Relaxed surfaces of N2C2Be7 (Pmma)

Miller indices refer to the conventional cell with roughly a = 5.9 Å, b = 3.0 Å, c = 8.4 Å. A slab's termination, or an adsorbate's site, needn't be the most stable one. Unless it was free, the lattice is the bulk crystal's, which may come from another functional.

A (012) slab (70 Be, 20 C and 20 N atoms), relaxed in r2SCAN:
110
Lattice="5.9399 0 0 0 10.3013 0 0 0 24.4026" pbc="T T F"
Be 4.455 5.984 6.717
Be 2.986 8.605 6.738
Be 5.924 8.605 6.738
Be 1.485 6.022 6.783
Be 1.485 0.993 7.141
Be 0.131 3.251 7.057
Be 2.839 3.251 7.057
C 4.455 4.179 7.243
C 0 6.855 7.222
C 2.97 6.855 7.222
N 4.455 9.312 7.215
N 1.485 4.318 7.299
C 1.485 9.509 7.278
N 0.041 1.673 7.532
N 2.929 1.673 7.532
Be 3.209 0.014 7.83
Be 5.701 0.014 7.83
Be 4.455 2.281 7.928
Be 3.009 5.14 7.876
Be 5.9 5.14 7.876
Be 1.485 7.811 7.906
Be 4.455 7.765 7.921
Be 1.485 4.229 9.133
Be 4.455 4.209 9.123
Be 0.016 6.866 9.126
Be 2.954 6.866 9.126
Be 0.209 1.645 9.273
Be 2.761 1.645 9.273
Be 1.485 9.587 9.277
C 0.004 5.142 9.722
C 2.966 5.142 9.722
N 4.455 7.627 9.659
C 4.455 2.499 9.776
C 1.485 7.783 9.76
N 0.006 10.272 9.832
N 2.964 10.272 9.832
N 1.485 2.658 9.881
Be 4.455 0.683 10.318
Be 3.171 8.601 10.345
Be 5.739 8.601 10.345
Be 2.98 3.424 10.393
Be 5.93 3.424 10.393
Be 1.485 6.071 10.382
Be 4.455 6.061 10.372
Be 1.485 2.537 11.587
Be 4.455 2.521 11.574
Be 0.011 5.164 11.569
Be 2.959 5.164 11.569
Be 0.203 10.287 11.634
Be 2.767 10.287 11.634
Be 1.485 7.884 11.683
N 4.455 5.937 12.092
C 4.455 0.805 12.203
C 0 3.447 12.201
C 2.97 3.447 12.201
C 1.485 6.089 12.2
N 0 8.598 12.201
N 2.97 8.598 12.201
N 1.485 0.958 12.31
Be 4.455 9.312 12.719
Be 2.981 1.73 12.833
Be 5.929 1.73 12.833
Be 1.485 4.374 12.829
Be 4.455 4.358 12.816
Be 3.173 6.909 12.768
Be 5.737 6.909 12.768
Be 1.485 0.834 14.031
Be 4.455 0.824 14.021
Be 0.01 3.47 14.009
Be 2.96 3.47 14.009
Be 1.485 6.211 14.085
Be 0.201 8.594 14.058
Be 2.769 8.594 14.058
N 4.455 4.236 14.521
C 1.485 4.396 14.627
N 2.976 6.923 14.571
N 5.934 6.923 14.571
C 4.455 9.412 14.642
C 2.974 1.753 14.68
C 5.936 1.753 14.68
N 1.485 9.568 14.744
Be 3.179 5.25 15.129
Be 5.731 5.25 15.129
Be 4.455 7.609 15.126
Be 2.986 0.028 15.277
Be 5.924 0.028 15.277
Be 1.485 2.686 15.279
Be 4.455 2.666 15.27
Be 0.039 1.754 16.526
Be 2.931 1.754 16.526
Be 1.485 4.613 16.474
Be 1.485 9.431 16.482
Be 4.455 9.384 16.497
Be 0.239 6.881 16.572
Be 2.731 6.881 16.572
N 3.011 5.222 16.871
N 5.899 5.222 16.871
N 4.455 2.577 17.104
C 4.455 7.687 17.125
C 0 0.04 17.181
C 2.97 0.04 17.181
C 1.485 2.716 17.16
N 1.485 7.884 17.188
Be 3.101 3.643 17.346
Be 5.809 3.643 17.346
Be 4.455 5.901 17.261
Be 4.455 0.873 17.619
Be 1.485 0.911 17.686
Be 0.016 8.591 17.664
Be 2.954 8.591 17.664

A (101) slab (42 Be, 12 C and 12 N atoms), relaxed in r2SCAN with the first 22 atoms held:
66
Lattice="2.9621 0 0 0 10.3104 0 0 0 26.9392" pbc="T T F"
Be 0 5.095 11.609
Be 1.481 7.717 11.565
Be 1.481 2.688 11.728
N 1.481 4.376 12.116
N 0 1.711 12.178
C 0 6.866 12.178
N 1.481 9.356 12.24
Be 1.481 0.734 12.627
Be 0 8.637 12.746
Be 1.481 6.015 12.791
Be 1.481 4.174 13.837
Be 0 1.851 13.896
Be 0 6.805 14.038
Be 1.481 9.44 14.01
C 1.481 0.906 14.562
N 0 3.422 14.605
C 1.481 5.939 14.648
C 0 8.577 14.605
Be 0 0.039 15.173
Be 1.481 7.714 15.201
Be 0 4.994 15.315
Be 1.481 2.67 15.374
Be 1.481 4.301 6.776
Be 0 1.562 6.885
Be 1.481 9.593 7.055
C 0 3.399 7.224
Be 1.481 7.519 7.219
N 0 8.606 7.211
N 1.481 0.925 7.26
N 1.481 5.881 7.365
Be 1.481 2.584 7.847
Be 0 5.248 7.812
Be 1.481 0.761 8.999
Be 0 8.652 8.962
Be 0 3.398 9.147
Be 1.481 6.083 9.083
C 0 5.156 9.744
N 0 10.307 9.738
C 1.481 2.523 9.79
C 1.481 7.801 9.768
Be 1.481 4.311 10.298
Be 0 6.924 10.289
Be 0 1.567 10.427
Be 1.481 9.509 10.448
Be 1.481 0.839 16.402
Be 0 8.519 16.448
Be 1.481 6.102 16.539
N 1.481 7.794 17.001
N 1.481 2.461 17.136
N 0 5.117 17.051
C 0 10.302 17.067
Be 1.481 4.126 17.429
Be 0 1.76 17.606
Be 1.481 9.454 17.62
Be 0 5.195 18.716
Be 1.481 7.633 18.673
Be 1.481 2.537 18.948
Be 0 10.273 18.911
C 1.481 4.321 19.444
C 1.481 9.34 19.519
C 0 1.7 19.59
N 0 6.821 19.574
Be 0 3.494 19.981
Be 1.481 5.972 20.01
Be 0 8.485 19.984
Be 1.481 0.816 20.066
